Relaxed surfaces of IrPd21Ge8Te6 (Cm)

Miller indices refer to the conventional cell with roughly a = 6.7 Å, b = 11.6 Å, c = 16.6 Å, beta = 102.0°. A slab's termination, or an adsorbate's site, needn't be the most stable one. Unless it was free, the lattice is the bulk crystal's, which may come from another functional.

A (001) slab (8 Ge, 1 Ir, 21 Pd and 6 Te atoms), relaxed in r2SCAN with the first 18 atoms held:
36
Lattice="6.6853 0 0 3.3728 5.7721 0 0 0 29.6708" pbc="T T F"
Pd 4.263 4.222 11.939
Pd 0.902 1.493 12.028
Pd 8.314 5.746 12.028
Ge 3.354 1.903 12.135
Ge 6.723 3.836 12.135
Pd 5.391 2.255 13.74
Pd 2.063 3.485 13.774
Ge 3.411 5.706 13.807
Pd 6.009 5.749 13.774
Pd 4.875 0.01 15.538
Pd 7.59 1.568 15.538
Ge 3.366 1.981 15.56
Ge 6.65 3.866 15.56
Ir 4.251 4.243 15.591
Pd 2.648 0.031 17.348
Pd 8.695 3.501 17.348
Ge 3.382 5.755 17.301
Pd 5.41 2.222 17.353
Pd 4.361 4.05 8.446
Te 3.311 1.733 8.454
Te 6.891 3.788 8.454
Te 6.653 0.056 9.906
Pd 5.382 2.272 10.313
Pd 2.074 3.424 10.295
Pd 6.056 5.709 10.295
Ge 3.358 1.911 18.979
Ge 6.714 3.837 18.979
Pd 0.893 1.497 19.13
Pd 4.255 4.235 19.107
Pd 8.315 5.757 19.13
Pd 5.387 2.262 20.804
Pd 2.067 3.479 20.793
Pd 6.012 5.743 20.793
Te 3.384 5.752 21.3
Te 3.362 1.887 22.443
Te 6.733 3.822 22.443

A (001) slab (8 Ge, 1 Ir, 21 Pd and 6 Te atoms), relaxed in r2SCAN with the first 18 atoms held:
36
Lattice="6.6853 0 0 3.3728 5.7721 0 0 0 29.3186" pbc="T T F"
Pd 5.391 2.255 12.308
Pd 2.063 3.485 12.342
Pd 6.009 5.749 12.342
Ge 3.411 5.706 12.374
Pd 4.875 0.01 14.105
Pd 7.59 1.568 14.105
Ge 3.366 1.981 14.128
Ge 6.65 3.866 14.128
Ir 4.251 4.243 14.158
Pd 2.648 0.031 15.915
Pd 5.41 2.222 15.921
Pd 8.695 3.501 15.915
Ge 3.382 5.755 15.869
Ge 3.356 1.912 17.548
Ge 6.715 3.839 17.548
Pd 4.252 4.24 17.64
Pd 0.907 1.507 17.708
Pd 8.3 5.75 17.708
Te 3.376 1.909 7.233
Te 6.707 3.821 7.233
Te 3.391 5.741 8.375
Pd 5.399 2.241 8.876
Pd 2.046 3.476 8.878
Pd 6.025 5.759 8.878
Pd 4.261 4.225 10.524
Pd 0.895 1.489 10.567
Pd 8.321 5.751 10.567
Ge 3.355 1.896 10.707
Ge 6.728 3.832 10.707
Pd 5.344 2.337 19.269
Pd 2.118 3.461 19.369
Pd 6.001 5.689 19.369
Te 3.378 5.762 19.917
Te 3.339 1.812 21.101
Te 6.809 3.804 21.101
Pd 5.809 1.526 21.878

A (001) slab (8 Ge, 1 Ir, 21 Pd and 6 Te atoms), relaxed in RPBE with the first 16 atoms held:
36
Lattice="6.7937 0 0 3.3668 5.9007 0 0 0 30.1845" pbc="T T F"
Te 3.249 1.852 7.548
Te 6.942 3.996 7.548
Pd 4.394 4.132 7.656
Te 6.75 0.075 9.049
Pd 2.697 0.065 9.432
Pd 8.767 3.591 9.432
Pd 5.463 2.291 9.469
Pd 4.285 4.32 11.117
Pd 0.895 1.526 11.17
Pd 8.392 5.879 11.17
Ge 3.387 1.941 11.278
Ge 6.796 3.921 11.278
Pd 5.452 2.31 12.913
Pd 2.05 3.564 12.946
Pd 6.049 5.886 12.946
Ge 3.404 5.836 12.988
Pd 4.956 0.01 14.736
Pd 7.696 1.601 14.736
Ge 3.408 2.023 14.756
Ge 6.714 3.943 14.756
Ir 4.277 4.334 14.766
Ge 3.389 5.863 16.509
Pd 2.69 0.021 16.553
Pd 5.465 2.287 16.567
Pd 8.809 3.574 16.553
Ge 3.393 1.947 18.212
Ge 6.788 3.918 18.212
Pd 0.891 1.531 18.349
Pd 4.282 4.324 18.341
Pd 8.39 5.885 18.349
Pd 5.452 2.31 20.058
Pd 2.058 3.566 20.054
Pd 6.043 5.88 20.054
Te 3.373 5.89 20.524
Te 3.387 1.946 21.701
Te 6.791 3.923 21.701

A (001) slab (8 Ge, 1 Ir, 21 Pd and 6 Te atoms), relaxed in RPBE with the first 20 atoms held:
36
Lattice="6.7937 0 0 3.3668 5.9007 0 0 0 30.1845" pbc="T T F"
Te 3.379 1.925 5.992
Te 6.814 3.92 5.992
Te 3.367 5.9 7.172
Pd 5.44 2.33 7.636
Pd 2.081 3.566 7.643
Pd 6.032 5.861 7.643
Pd 0.889 1.537 9.33
Pd 8.385 5.89 9.33
Pd 4.277 4.333 9.404
Ge 3.391 1.95 9.468
Ge 6.786 3.922 9.468
Pd 2.691 0.035 11.134
Pd 5.473 2.274 11.13
Pd 8.796 3.581 11.134
Ge 3.377 5.884 11.181
Ge 3.409 2.027 12.934
Ge 6.71 3.945 12.934
Ir 4.274 4.339 12.906
Pd 4.951 0.01 12.96
Pd 7.698 1.605 12.96
Ge 3.402 5.84 14.69
Pd 5.457 2.301 14.762
Pd 2.04 3.569 14.752
Pd 6.05 5.897 14.752
Ge 3.399 1.94 16.43
Ge 6.791 3.91 16.43
Pd 0.902 1.543 16.521
Pd 4.282 4.325 16.541
Pd 8.373 5.881 16.521
Pd 5.437 2.337 18.252
Pd 2.077 3.516 18.273
Pd 6.077 5.839 18.273
Te 6.754 0.068 18.635
Te 3.34 1.8 20.11
Te 6.942 3.892 20.11
Pd 4.375 4.164 20.137

A (001) slab with H added as an adsorbate (8 Ge, 1 H, 1 Ir, 21 Pd and 6 Te atoms), relaxed in RPBE with the first 20 atoms held:
37
Lattice="6.7937 0 0 3.3668 5.9007 0 0 0 30.1845" pbc="T T F"
Te 3.379 1.925 5.992
Te 6.814 3.92 5.992
Te 3.367 5.9 7.172
Pd 5.44 2.33 7.636
Pd 2.081 3.566 7.643
Pd 6.032 5.861 7.643
Pd 0.889 1.537 9.33
Pd 8.385 5.89 9.33
Pd 4.277 4.333 9.404
Ge 3.391 1.95 9.468
Ge 6.786 3.922 9.468
Pd 2.691 0.035 11.134
Pd 5.473 2.274 11.13
Pd 8.796 3.581 11.134
Ge 3.377 5.884 11.181
Ge 3.409 2.027 12.934
Ge 6.71 3.945 12.934
Ir 4.274 4.339 12.906
Pd 4.951 0.01 12.96
Pd 7.698 1.605 12.96
Pd 2.062 3.555 14.736
Ge 3.405 5.835 14.697
Pd 6.051 5.872 14.736
Pd 5.458 2.3 14.79
Ge 3.418 1.954 16.433
Ge 6.77 3.9 16.433
Pd 0.969 1.529 16.493
Pd 8.352 5.817 16.493
Pd 4.249 4.383 16.608
Pd 5.457 2.301 17.981
Pd 2.71 0.213 18.364
Pd 8.633 3.653 18.364
Te 6.761 0.057 18.699
Pd 4.612 3.756 20.095
Te 2.597 2.07 20.406
Te 7.076 4.671 20.406
H 5.202 2.741 21.126

A (001) slab with H added as an adsorbate (8 Ge, 1 H, 1 Ir, 21 Pd and 6 Te atoms), relaxed in RPBE with the first 20 atoms held:
37
Lattice="6.7937 0 0 3.3668 5.9007 0 0 0 30.1845" pbc="T T F"
Te 3.379 1.925 5.992
Te 6.814 3.92 5.992
Te 3.367 5.9 7.172
Pd 5.44 2.33 7.636
Pd 2.081 3.566 7.643
Pd 6.032 5.861 7.643
Pd 0.889 1.537 9.33
Pd 8.385 5.89 9.33
Pd 4.277 4.333 9.404
Ge 3.391 1.95 9.468
Ge 6.786 3.922 9.468
Pd 2.691 0.035 11.134
Pd 5.473 2.274 11.13
Pd 8.796 3.581 11.134
Ge 3.377 5.884 11.181
Ge 3.409 2.027 12.934
Ge 6.71 3.945 12.934
Ir 4.274 4.339 12.906
Pd 4.951 0.01 12.96
Pd 7.698 1.605 12.96
Pd 8.82 3.574 14.711
Ge 3.409 5.832 14.694
Pd 5.441 2.305 14.773
Pd 6.048 5.849 14.781
Ge 3.375 1.955 16.348
Pd 7.668 1.593 16.469
Ge 6.775 3.923 16.548
Pd 8.412 5.794 16.521
Pd 4.246 4.34 16.596
Pd 5.36 2.227 18.08
Pd 2.734 0.175 18.15
Pd 2.131 3.514 18.47
Te 6.832 0.078 18.686
Pd 4.857 4.162 19.919
Te 3.547 1.842 20.072
Te 7.313 3.81 20.727
H 7.222 2.186 21.201

A (001) slab with H added as an adsorbate (8 Ge, 1 H, 1 Ir, 21 Pd and 6 Te atoms), relaxed in RPBE with the first 20 atoms held:
37
Lattice="6.7937 0 0 3.3668 5.9007 0 0 0 30.1845" pbc="T T F"
Te 3.379 1.925 5.992
Te 6.814 3.92 5.992
Te 3.367 5.9 7.172
Pd 5.44 2.33 7.636
Pd 2.081 3.566 7.643
Pd 6.032 5.861 7.643
Pd 0.889 1.537 9.33
Pd 8.385 5.89 9.33
Pd 4.277 4.333 9.404
Ge 3.391 1.95 9.468
Ge 6.786 3.922 9.468
Pd 2.691 0.035 11.134
Pd 5.473 2.274 11.13
Pd 8.796 3.581 11.134
Ge 3.377 5.884 11.181
Ge 3.409 2.027 12.934
Ge 6.71 3.945 12.934
Ir 4.274 4.339 12.906
Pd 4.951 0.01 12.96
Pd 7.698 1.605 12.96
Pd 2.047 3.562 14.746
Ge 3.428 5.831 14.701
Pd 6.051 5.881 14.749
Pd 5.477 2.305 14.784
Ge 6.777 3.92 16.374
Pd 0.986 1.527 16.526
Ge 3.428 1.907 16.468
Pd 8.421 5.896 16.464
Pd 4.248 4.284 16.605
Pd 5.566 2.284 18.194
Pd 6.099 5.769 18.314
Pd 8.269 3.825 18.446
Te 3.406 5.873 18.691
H 2.208 3.01 19.799
Pd 3.795 3.623 20.002
Te 4.098 1.04 20.324
Te 6.4 3.809 20.416

A (001) slab (8 Ge, 1 Ir, 21 Pd and 6 Te atoms), relaxed in RPBE with the first 20 atoms held:
36
Lattice="6.7937 0 0 3.3668 5.9007 0 0 0 30.1845" pbc="T T F"
Te 3.379 1.925 5.992
Te 6.814 3.92 5.992
Te 3.367 5.9 7.172
Pd 5.44 2.33 7.636
Pd 2.081 3.566 7.643
Pd 6.032 5.861 7.643
Pd 0.889 1.537 9.33
Pd 8.385 5.89 9.33
Pd 4.277 4.333 9.404
Ge 3.391 1.95 9.468
Ge 6.786 3.922 9.468
Pd 2.691 0.035 11.134
Pd 5.473 2.274 11.13
Pd 8.796 3.581 11.134
Ge 3.377 5.884 11.181
Ge 3.409 2.027 12.934
Ge 6.71 3.945 12.934
Ir 4.274 4.339 12.906
Pd 4.951 0.01 12.96
Pd 7.698 1.605 12.96
Pd 2.053 3.561 14.735
Ge 3.403 5.838 14.691
Pd 6.05 5.882 14.735
Pd 5.455 2.304 14.789
Ge 3.407 1.948 16.436
Ge 6.78 3.907 16.436
Pd 0.948 1.535 16.494
Pd 8.358 5.838 16.494
Pd 4.252 4.377 16.592
Pd 5.447 2.318 18.022
Pd 2.7 0.157 18.355
Pd 8.687 3.634 18.355
Te 6.747 0.081 18.67
Pd 4.5 3.95 19.901
Te 2.804 2.02 20.346
Te 7.016 4.466 20.346

A (001) slab with S added as an adsorbate (8 Ge, 1 Ir, 21 Pd, 1 S and 6 Te atoms), relaxed in RPBE with the first 20 atoms held:
37
Lattice="6.7937 0 0 3.3668 5.9007 0 0 0 30.1845" pbc="T T F"
Te 3.379 1.925 5.992
Te 6.814 3.92 5.992
Te 3.367 5.9 7.172
Pd 5.44 2.33 7.636
Pd 2.081 3.566 7.643
Pd 6.032 5.861 7.643
Pd 0.889 1.537 9.33
Pd 8.385 5.89 9.33
Pd 4.277 4.333 9.404
Ge 3.391 1.95 9.468
Ge 6.786 3.922 9.468
Pd 2.691 0.035 11.134
Pd 5.473 2.274 11.13
Pd 8.796 3.581 11.134
Ge 3.377 5.884 11.181
Ge 3.409 2.027 12.934
Ge 6.71 3.945 12.934
Ir 4.274 4.339 12.906
Pd 4.951 0.01 12.96
Pd 7.698 1.605 12.96
Ge 3.394 5.82 14.698
Pd 6.066 5.898 14.734
Pd 5.42 2.302 14.782
Pd 2.075 3.57 14.761
Ge 6.805 3.936 16.32
Pd 0.926 1.486 16.433
Ge 3.392 1.979 16.534
Pd 4.962 0.041 16.554
Pd 4.273 4.347 16.61
Pd 5.831 2.568 18.207
Pd 8.684 3.547 18.206
Pd 2.58 0.146 18.38
Te 6.635 0.024 18.692
Pd 4.218 3.84 20.057
Te 6.84 4.257 20.177
Te 2.37 1.883 20.489
S 4.449 2.117 21.666

A (001) slab with S added as an adsorbate (8 Ge, 1 Ir, 21 Pd, 1 S and 6 Te atoms), relaxed in RPBE with the first 20 atoms held:
37
Lattice="6.7937 0 0 3.3668 5.9007 0 0 0 30.1845" pbc="T T F"
Te 3.379 1.925 5.992
Te 6.814 3.92 5.992
Te 3.367 5.9 7.172
Pd 5.44 2.33 7.636
Pd 2.081 3.566 7.643
Pd 6.032 5.861 7.643
Pd 0.889 1.537 9.33
Pd 8.385 5.89 9.33
Pd 4.277 4.333 9.404
Ge 3.391 1.95 9.468
Ge 6.786 3.922 9.468
Pd 2.691 0.035 11.134
Pd 5.473 2.274 11.13
Pd 8.796 3.581 11.134
Ge 3.377 5.884 11.181
Ge 3.409 2.027 12.934
Ge 6.71 3.945 12.934
Ir 4.274 4.339 12.906
Pd 4.951 0.01 12.96
Pd 7.698 1.605 12.96
Pd 2.036 3.544 14.746
Ge 3.435 5.835 14.699
Pd 6.022 5.873 14.742
Pd 5.5 2.358 14.789
Ge 3.375 1.937 16.362
Pd 8.387 5.87 16.362
Ge 6.771 3.907 16.525
Pd 0.924 1.572 16.59
Pd 4.242 4.345 16.635
Pd 5.206 2.132 18.128
Pd 6.233 5.819 18.272
Pd 8.69 3.833 18.375
Te 6.85 0.138 18.694
Pd 4.602 4.094 19.959
Te 3.383 1.804 20.188
Te 7.146 4.03 20.585
S 4.448 0.134 21.803

A (001) slab with S added as an adsorbate (8 Ge, 1 Ir, 21 Pd, 1 S and 6 Te atoms), relaxed in RPBE with the first 16 atoms held:
37
Lattice="6.7937 0 0 3.3668 5.9007 0 0 0 30.1845" pbc="T T F"
Te 3.249 1.852 7.548
Te 6.942 3.996 7.548
Pd 4.394 4.132 7.656
Te 6.75 0.075 9.049
Pd 2.697 0.065 9.432
Pd 8.767 3.591 9.432
Pd 5.463 2.291 9.469
Pd 4.285 4.32 11.117
Pd 0.895 1.526 11.17
Pd 8.392 5.879 11.17
Ge 3.387 1.941 11.278
Ge 6.796 3.921 11.278
Pd 5.452 2.31 12.913
Pd 2.05 3.564 12.946
Pd 6.049 5.886 12.946
Ge 3.404 5.836 12.988
Pd 7.681 1.606 14.742
Ge 3.407 2.02 14.715
Ge 6.713 3.941 14.734
Pd 8.323 5.895 14.739
Ir 4.283 4.335 14.766
Pd 2.68 0.067 16.549
Ge 3.39 5.855 16.521
Pd 5.411 2.248 16.57
Pd 2.072 3.541 16.559
Ge 6.783 3.914 18.088
Ge 3.385 1.943 18.217
Pd 7.622 1.568 18.369
Pd 4.343 4.348 18.369
Pd 8.377 5.813 18.365
Pd 2.664 0.156 20.116
Pd 5.29 2.202 20.123
Pd 2.199 3.486 20.116
Te 3.366 5.887 20.532
Te 6.772 3.914 21.556
Te 3.372 1.953 21.917
S 6.775 3.924 23.839

A (001) slab (8 Ge, 1 Ir, 21 Pd and 6 Te atoms), relaxed in RPBE with the first 20 atoms held:
36
Lattice="6.7937 0 0 3.3668 5.9007 0 0 0 30.1845" pbc="T T F"
Te 3.379 1.925 5.992
Te 6.814 3.92 5.992
Te 3.367 5.9 7.172
Pd 5.44 2.33 7.636
Pd 2.081 3.566 7.643
Pd 6.032 5.861 7.643
Pd 0.889 1.537 9.33
Pd 8.385 5.89 9.33
Pd 4.277 4.333 9.404
Ge 3.391 1.95 9.468
Ge 6.786 3.922 9.468
Pd 2.691 0.035 11.134
Pd 5.473 2.274 11.13
Pd 8.796 3.581 11.134
Ge 3.377 5.884 11.181
Ge 3.409 2.027 12.934
Ge 6.71 3.945 12.934
Ir 4.274 4.339 12.906
Pd 4.951 0.01 12.96
Pd 7.698 1.605 12.96
Pd 2.051 3.57 14.74
Ge 3.399 5.83 14.695
Pd 6.057 5.884 14.736
Pd 5.448 2.297 14.788
Ge 6.792 3.929 16.348
Pd 0.966 1.501 16.472
Ge 3.415 1.944 16.51
Pd 8.359 5.899 16.536
Pd 4.228 4.332 16.584
Pd 5.663 2.452 18.119
Pd 8.599 3.588 18.3
Pd 5.994 5.846 18.351
Te 6.69 0.053 18.673
Pd 4.219 3.846 19.915
Te 2.614 1.865 20.293
Te 6.788 4.05 20.267
